Relaxed structures: Fm-3m YSe(100) on Fm-3m NdSe(100)

1 cell of YSe(100) on 1 of NdSe(100), with [01-1] along [011]; the film is strained by +3.7% and +3.7% in the plane and −0.9% along its normal. The learned potential PET-MAD placed the film on the substrate, for up to three pairs of terminations. DFT then relaxed up to 6 Å on each side of the interface, with the rest of the substrate held and the rest of the film rigid, and the same atoms of each slab alone.

The interface (4 Nd, 9 Se and 5 Y atoms), relaxed in r2SCAN+rVV10:
18
Lattice="4.2116 0 0 0 4.2116 0 0 0 38.4" pbc="T T F"
Se 4.211 0.007 7.316
Nd 2.104 2.113 7.635
Nd 4.211 0.003 10.508
Se 2.106 2.109 10.548
Se 0.006 0.008 13.473
Nd 2.112 2.114 13.466
Nd 0.012 0.014 16.428
Se 2.118 2.12 16.452
Y 2.123 2.126 19.303
Se 0.017 0.02 19.381
Y 0.02 0.023 22.209
Se 2.126 2.129 22.181
Se 0.023 0.025 25.046
Y 2.129 2.131 25.046
Se 2.128 2.126 27.829
Y 0.024 0.019 27.94
Y 2.127 2.125 30.53
Se 0.022 0.02 30.878

The slab of Fm-3m NdSe(100) alone (4 Nd and 4 Se atoms), relaxed in r2SCAN+rVV10:
8
Lattice="4.2116 0 0 0 4.2116 0 0 0 23.04" pbc="T T F"
Se 4.211 0.007 6.793
Nd 2.104 2.113 7.112
Nd 4.211 0.003 9.985
Se 2.106 2.109 10.025
Se 0 0.002 12.894
Nd 2.106 2.108 13.026
Nd 4.21 0.002 15.709
Se 2.105 2.107 16.12

The strained slab of Fm-3m YSe(100) alone (5 Se and 5 Y atoms), relaxed in r2SCAN+rVV10:
10
Lattice="4.2116 0 0 0 4.2116 0 0 0 25.6" pbc="T T F"
Se 0.043 0.051 6.938
Y 2.148 2.156 7.306
Y 0.048 0.05 9.889
Se 2.154 2.155 10.011
Se 0.057 0.049 12.803
Y 2.163 2.155 12.803
Se 2.163 2.15 15.586
Y 0.058 0.043 15.697
Y 2.161 2.149 18.287
Se 0.056 0.044 18.635
